Relaxed surfaces of Mg5Pd2 (P63/mmc)

Miller indices refer to the conventional cell with roughly a = 8.7 Å, c = 8.2 Å. A slab's termination, or an adsorbate's site, needn't be the most stable one. Unless it was free, the lattice is the bulk crystal's, which may come from another functional.

A (0001) slab (80 Mg and 32 Pd atoms), relaxed in RPBE:
112
Lattice="8.8173 0 0 0 15.2721 0 0 0 30.9325" pbc="T T F"
Mg 0 0.001 7.295
Mg 0 2.908 7.759
Mg 2.237 6.42 7.832
Mg 6.58 6.42 7.832
Mg 2.519 13.874 7.808
Mg 6.299 13.874 7.808
Mg 4.409 10.006 7.854
Pd 0 5.276 8.918
Pd 4.409 12.478 8.989
Mg 4.409 0.765 9.142
Mg 2.761 3.584 9.131
Mg 6.056 3.584 9.131
Pd 1.673 1.024 9.164
Pd 7.144 1.024 9.164
Mg 0 8.262 9.183
Mg 1.685 11.099 9.153
Mg 7.132 11.099 9.153
Pd 0 13.314 9.189
Pd 4.409 5.818 9.361
Pd 2.772 8.542 9.42
Pd 6.045 8.542 9.42
Mg 0 3.115 10.757
Mg 1.755 6.117 10.842
Mg 7.062 6.117 10.842
Mg 2.675 13.729 10.788
Mg 6.142 13.729 10.788
Mg 4.409 10.613 10.88
Mg 0 0.009 11.172
Mg 4.409 7.617 11.435
Mg 2.535 1.487 11.767
Mg 6.282 1.487 11.767
Mg 4.409 4.655 11.826
Mg 0 12.326 11.791
Mg 1.819 9.107 11.889
Mg 6.998 9.107 11.889
Pd 0 1.888 13.336
Pd 1.626 14.342 13.336
Pd 7.192 14.342 13.336
Pd 4.409 2.519 13.371
Mg 1.675 4.109 13.41
Mg 7.142 4.109 13.41
Pd 2.752 6.664 13.43
Pd 6.065 6.664 13.43
Pd 4.409 9.535 13.438
Pd 0 10.212 13.448
Mg 2.726 11.767 13.447
Mg 6.091 11.767 13.447
Mg 4.409 14.696 13.383
Mg 0 6.999 13.485
Mg 2.529 1.484 14.9
Mg 6.288 1.484 14.9
Mg 0 12.385 14.909
Mg 4.409 4.665 14.953
Mg 1.854 9.085 14.98
Mg 6.963 9.085 14.98
Mg 0 0.027 15.44
Mg 4.409 7.61 15.493
Mg 0 2.971 15.98
Mg 1.879 6.152 16.033
Mg 6.938 6.152 16.033
Mg 4.409 10.523 16.024
Mg 2.554 13.823 15.952
Mg 6.263 13.823 15.952
Mg 4.409 0.637 17.448
Pd 1.656 0.972 17.502
Pd 7.161 0.972 17.502
Mg 2.733 3.527 17.523
Mg 6.084 3.527 17.523
Mg 0 8.212 17.55
Mg 1.683 11.141 17.486
Mg 7.135 11.141 17.486
Pd 4.409 12.696 17.485
Pd 0 13.373 17.495
Pd 0 5.118 17.562
Pd 4.409 5.748 17.597
Pd 2.783 8.566 17.596
Pd 6.034 8.566 17.596
Mg 2.59 13.801 19.043
Mg 6.228 13.801 19.043
Mg 0 2.981 19.107
Mg 4.409 10.582 19.142
Mg 1.873 6.149 19.166
Mg 6.944 6.149 19.166
Mg 0 0.019 19.498
Mg 4.409 7.627 19.761
Mg 2.654 1.519 20.091
Mg 6.164 1.519 20.091
Mg 1.733 9.179 20.145
Mg 7.084 9.179 20.145
Mg 0 12.295 20.052
Mg 4.409 4.521 20.175
Pd 1.637 14.367 21.512
Pd 7.181 14.367 21.512
Pd 0 1.819 21.572
Pd 4.409 9.594 21.743
Mg 4.409 14.646 21.75
Mg 1.648 4.052 21.802
Mg 7.17 4.052 21.802
Pd 2.736 6.612 21.769
Pd 6.082 6.612 21.769
Mg 0 6.871 21.79
Mg 2.723 11.809 21.779
Mg 6.094 11.809 21.779
Pd 0 10.43 21.944
Pd 4.409 2.36 22.015
Mg 2.172 1.216 23.1
Mg 6.646 1.216 23.1
Mg 1.89 9.034 23.125
Mg 6.927 9.034 23.125
Mg 0 12.902 23.078
Mg 4.409 4.729 23.173
Mg 4.409 7.635 23.638

A (0001) slab with Cl added as an adsorbate (1 Cl, 80 Mg and 32 Pd atoms), relaxed in RPBE with the first 57 atoms held:
113
Lattice="8.8173 0 0 0 15.2721 0 0 0 30.9325" pbc="T T F"
Mg 0 0.001 6.045
Mg 0 2.908 6.509
Mg 2.237 6.42 6.582
Mg 6.58 6.42 6.582
Mg 4.409 10.006 6.604
Mg 2.519 13.874 6.558
Mg 6.299 13.874 6.558
Pd 0 5.276 7.668
Pd 4.409 12.478 7.739
Mg 4.409 0.765 7.892
Pd 1.673 1.024 7.914
Pd 7.144 1.024 7.914
Mg 2.761 3.584 7.881
Mg 6.056 3.584 7.881
Mg 0 8.262 7.933
Mg 1.685 11.099 7.903
Mg 7.132 11.099 7.903
Pd 0 13.314 7.939
Pd 4.409 5.818 8.111
Pd 2.772 8.542 8.17
Pd 6.045 8.542 8.17
Mg 0 3.115 9.507
Mg 2.675 13.729 9.538
Mg 6.142 13.729 9.538
Mg 1.755 6.117 9.592
Mg 7.062 6.117 9.592
Mg 4.409 10.613 9.63
Mg 0 0.009 9.922
Mg 4.409 7.617 10.185
Mg 2.535 1.487 10.517
Mg 6.282 1.487 10.517
Mg 0 12.326 10.541
Mg 4.409 4.655 10.576
Mg 1.819 9.107 10.639
Mg 6.998 9.107 10.639
Pd 0 1.888 12.086
Pd 4.409 2.519 12.121
Pd 1.626 14.342 12.086
Pd 7.192 14.342 12.086
Mg 4.409 14.696 12.133
Mg 1.675 4.109 12.16
Mg 7.142 4.109 12.16
Pd 2.752 6.664 12.18
Pd 6.065 6.664 12.18
Mg 0 6.999 12.235
Pd 4.409 9.535 12.188
Pd 0 10.212 12.198
Mg 2.726 11.767 12.197
Mg 6.091 11.767 12.197
Mg 2.529 1.484 13.65
Mg 6.288 1.484 13.65
Mg 4.409 4.665 13.703
Mg 1.854 9.085 13.73
Mg 6.963 9.085 13.73
Mg 0 12.385 13.659
Mg 0 0.027 14.19
Mg 4.409 7.61 14.243
Mg 0.001 2.972 14.719
Mg 2.551 13.816 14.696
Mg 6.264 13.823 14.692
Mg 1.878 6.148 14.772
Mg 6.935 6.154 14.785
Mg 4.403 10.531 14.755
Mg 4.41 0.64 16.185
Pd 1.673 0.957 16.246
Pd 7.145 0.955 16.246
Mg 1.676 11.133 16.241
Mg 7.134 11.151 16.207
Pd 4.411 12.7 16.223
Pd 0.004 13.384 16.232
Mg 2.733 3.52 16.251
Mg 6.091 3.523 16.256
Pd 8.812 5.118 16.305
Pd 4.412 5.741 16.328
Mg 0.012 8.221 16.302
Pd 6.063 8.562 16.331
Pd 2.767 8.563 16.352
Mg 0.001 2.98 17.831
Mg 2.582 13.802 17.773
Mg 6.237 13.805 17.774
Mg 1.877 6.148 17.884
Mg 6.953 6.143 17.925
Mg 4.405 10.58 17.851
Mg 0.001 0.027 18.236
Mg 4.437 7.615 18.439
Mg 2.653 1.526 18.823
Mg 6.17 1.53 18.825
Mg 7.104 9.2 18.847
Mg 8.815 12.291 18.777
Mg 4.411 4.5 18.878
Mg 1.792 9.138 18.969
Pd 1.644 14.374 20.247
Pd 7.182 14.375 20.249
Pd 0.002 1.841 20.295
Pd 4.412 9.538 20.426
Mg 1.65 4.089 20.512
Mg 7.181 4.092 20.529
Pd 2.777 6.673 20.457
Mg 0.007 6.901 20.518
Mg 2.734 11.799 20.477
Mg 6.092 11.806 20.477
Mg 4.413 14.651 20.49
Pd 6.03 6.67 20.554
Pd 4.41 2.374 20.737
Pd 0.013 10.414 20.664
Mg 2.168 1.242 21.829
Mg 6.654 1.242 21.83
Mg 6.912 9.041 21.819
Mg 0.006 12.88 21.796
Mg 4.418 4.757 21.861
Mg 1.832 9.099 22.037
Mg 4.357 7.676 22.493
Cl 2.846 8.547 24.203

A (0001) slab with Cl added as an adsorbate (1 Cl, 80 Mg and 32 Pd atoms), relaxed in RPBE with the first 57 atoms held:
113
Lattice="8.8173 0 0 0 15.2721 0 0 0 30.9325" pbc="T T F"
Mg 0 0.001 6.045
Mg 0 2.908 6.509
Mg 2.237 6.42 6.582
Mg 6.58 6.42 6.582
Mg 4.409 10.006 6.604
Mg 2.519 13.874 6.558
Mg 6.299 13.874 6.558
Pd 0 5.276 7.668
Pd 4.409 12.478 7.739
Mg 4.409 0.765 7.892
Pd 1.673 1.024 7.914
Pd 7.144 1.024 7.914
Mg 2.761 3.584 7.881
Mg 6.056 3.584 7.881
Mg 0 8.262 7.933
Mg 1.685 11.099 7.903
Mg 7.132 11.099 7.903
Pd 0 13.314 7.939
Pd 4.409 5.818 8.111
Pd 2.772 8.542 8.17
Pd 6.045 8.542 8.17
Mg 0 3.115 9.507
Mg 2.675 13.729 9.538
Mg 6.142 13.729 9.538
Mg 1.755 6.117 9.592
Mg 7.062 6.117 9.592
Mg 4.409 10.613 9.63
Mg 0 0.009 9.922
Mg 4.409 7.617 10.185
Mg 2.535 1.487 10.517
Mg 6.282 1.487 10.517
Mg 0 12.326 10.541
Mg 4.409 4.655 10.576
Mg 1.819 9.107 10.639
Mg 6.998 9.107 10.639
Pd 0 1.888 12.086
Pd 4.409 2.519 12.121
Pd 1.626 14.342 12.086
Pd 7.192 14.342 12.086
Mg 4.409 14.696 12.133
Mg 1.675 4.109 12.16
Mg 7.142 4.109 12.16
Pd 2.752 6.664 12.18
Pd 6.065 6.664 12.18
Mg 0 6.999 12.235
Pd 4.409 9.535 12.188
Pd 0 10.212 12.198
Mg 2.726 11.767 12.197
Mg 6.091 11.767 12.197
Mg 2.529 1.484 13.65
Mg 6.288 1.484 13.65
Mg 4.409 4.665 13.703
Mg 1.854 9.085 13.73
Mg 6.963 9.085 13.73
Mg 0 12.385 13.659
Mg 0 0.027 14.19
Mg 4.409 7.61 14.243
Mg 0.005 2.986 14.701
Mg 2.544 13.828 14.709
Mg 6.261 13.813 14.691
Mg 1.875 6.143 14.766
Mg 6.934 6.146 14.782
Mg 4.409 10.525 14.763
Mg 4.412 0.633 16.197
Pd 7.16 0.947 16.23
Mg 1.688 11.15 16.227
Mg 7.139 11.129 16.211
Pd 4.397 12.695 16.223
Pd 8.813 13.366 16.23
Pd 1.691 0.962 16.26
Mg 2.741 3.533 16.279
Mg 6.067 3.522 16.268
Pd 8.815 5.119 16.311
Pd 4.413 5.759 16.349
Mg 8.81 8.227 16.287
Pd 2.77 8.572 16.338
Pd 6.042 8.565 16.34
Mg 8.812 2.93 17.763
Mg 2.613 13.803 17.825
Mg 6.245 13.76 17.761
Mg 6.933 6.137 17.911
Mg 1.879 6.207 17.854
Mg 4.401 10.592 17.881
Mg 0.04 15.254 18.224
Mg 4.404 7.65 18.494
Mg 6.252 1.458 18.765
Mg 0.008 12.269 18.791
Mg 2.662 1.552 18.871
Mg 1.724 9.204 18.884
Mg 7.07 9.181 18.879
Mg 4.37 4.571 18.973
Pd 0.051 1.83 20.248
Pd 7.195 14.324 20.214
Mg 1.415 4.186 20.316
Pd 1.671 14.483 20.322
Pd 2.691 6.605 20.483
Pd 6.034 6.588 20.495
Mg 8.763 6.953 20.534
Pd 4.379 9.592 20.496
Mg 6.08 11.81 20.512
Mg 2.726 11.854 20.524
Mg 4.426 14.678 20.517
Pd 4.636 2.327 20.623
Mg 7.045 4.018 20.581
Pd 8.792 10.405 20.695
Mg 6.797 1.133 21.826
Mg 0.021 12.907 21.8
Mg 2.243 1.477 21.902
Mg 1.91 9.063 21.87
Mg 6.846 9.056 21.868
Mg 4.039 4.548 22.039
Mg 4.38 7.543 22.353
Cl 2.693 3.15 23.679

A (0001) slab with Cl added as an adsorbate (1 Cl, 80 Mg and 32 Pd atoms), relaxed in RPBE with the first 57 atoms held:
113
Lattice="8.8173 0 0 0 15.2721 0 0 0 30.9325" pbc="T T F"
Mg 0 0.001 6.045
Mg 0 2.908 6.509
Mg 2.237 6.42 6.582
Mg 6.58 6.42 6.582
Mg 4.409 10.006 6.604
Mg 2.519 13.874 6.558
Mg 6.299 13.874 6.558
Pd 0 5.276 7.668
Pd 4.409 12.478 7.739
Mg 4.409 0.765 7.892
Pd 1.673 1.024 7.914
Pd 7.144 1.024 7.914
Mg 2.761 3.584 7.881
Mg 6.056 3.584 7.881
Mg 0 8.262 7.933
Mg 1.685 11.099 7.903
Mg 7.132 11.099 7.903
Pd 0 13.314 7.939
Pd 4.409 5.818 8.111
Pd 2.772 8.542 8.17
Pd 6.045 8.542 8.17
Mg 0 3.115 9.507
Mg 2.675 13.729 9.538
Mg 6.142 13.729 9.538
Mg 1.755 6.117 9.592
Mg 7.062 6.117 9.592
Mg 4.409 10.613 9.63
Mg 0 0.009 9.922
Mg 4.409 7.617 10.185
Mg 2.535 1.487 10.517
Mg 6.282 1.487 10.517
Mg 0 12.326 10.541
Mg 4.409 4.655 10.576
Mg 1.819 9.107 10.639
Mg 6.998 9.107 10.639
Pd 0 1.888 12.086
Pd 4.409 2.519 12.121
Pd 1.626 14.342 12.086
Pd 7.192 14.342 12.086
Mg 4.409 14.696 12.133
Mg 1.675 4.109 12.16
Mg 7.142 4.109 12.16
Pd 2.752 6.664 12.18
Pd 6.065 6.664 12.18
Mg 0 6.999 12.235
Pd 4.409 9.535 12.188
Pd 0 10.212 12.198
Mg 2.726 11.767 12.197
Mg 6.091 11.767 12.197
Mg 2.529 1.484 13.65
Mg 6.288 1.484 13.65
Mg 4.409 4.665 13.703
Mg 1.854 9.085 13.73
Mg 6.963 9.085 13.73
Mg 0 12.385 13.659
Mg 0 0.027 14.19
Mg 4.409 7.61 14.243
Mg 0 2.969 14.716
Mg 2.553 13.818 14.693
Mg 6.265 13.818 14.693
Mg 1.885 6.153 14.782
Mg 6.933 6.153 14.782
Mg 4.409 10.534 14.752
Mg 4.409 0.64 16.187
Pd 1.671 0.956 16.245
Pd 7.146 0.956 16.245
Mg 1.68 11.14 16.227
Mg 7.138 11.14 16.227
Pd 4.409 12.702 16.226
Pd 0 13.379 16.238
Mg 2.726 3.524 16.251
Mg 6.091 3.524 16.251
Pd 0 5.117 16.295
Pd 4.409 5.739 16.32
Mg 0 8.223 16.295
Pd 2.761 8.561 16.345
Pd 6.057 8.561 16.345
Mg 0 2.983 17.826
Mg 4.409 10.567 17.837
Mg 2.574 13.805 17.771
Mg 6.243 13.805 17.771
Mg 1.851 6.145 17.92
Mg 6.966 6.145 17.92
Mg 0 0.026 18.235
Mg 4.409 7.593 18.44
Mg 2.641 1.533 18.819
Mg 6.176 1.533 18.819
Mg 0 12.272 18.79
Mg 4.409 4.493 18.867
Mg 1.745 9.163 18.906
Mg 7.073 9.163 18.906
Pd 1.632 14.38 20.247
Pd 7.185 14.38 20.247
Pd 0 1.852 20.291
Pd 4.409 9.534 20.388
Mg 2.739 11.824 20.442
Mg 6.078 11.824 20.442
Mg 1.631 4.114 20.521
Mg 7.186 4.114 20.521
Pd 2.762 6.701 20.528
Pd 6.055 6.701 20.528
Mg 4.409 14.662 20.483
Mg 0 6.972 20.611
Pd 4.409 2.353 20.721
Pd 0 10.387 20.7
Mg 2.16 1.254 21.825
Mg 6.657 1.254 21.825
Mg 4.409 4.72 21.841
Mg 0 12.867 21.797
Mg 1.977 9.132 21.914
Mg 6.84 9.132 21.914
Mg 4.409 7.556 22.5
Cl 4.409 9.003 24.315
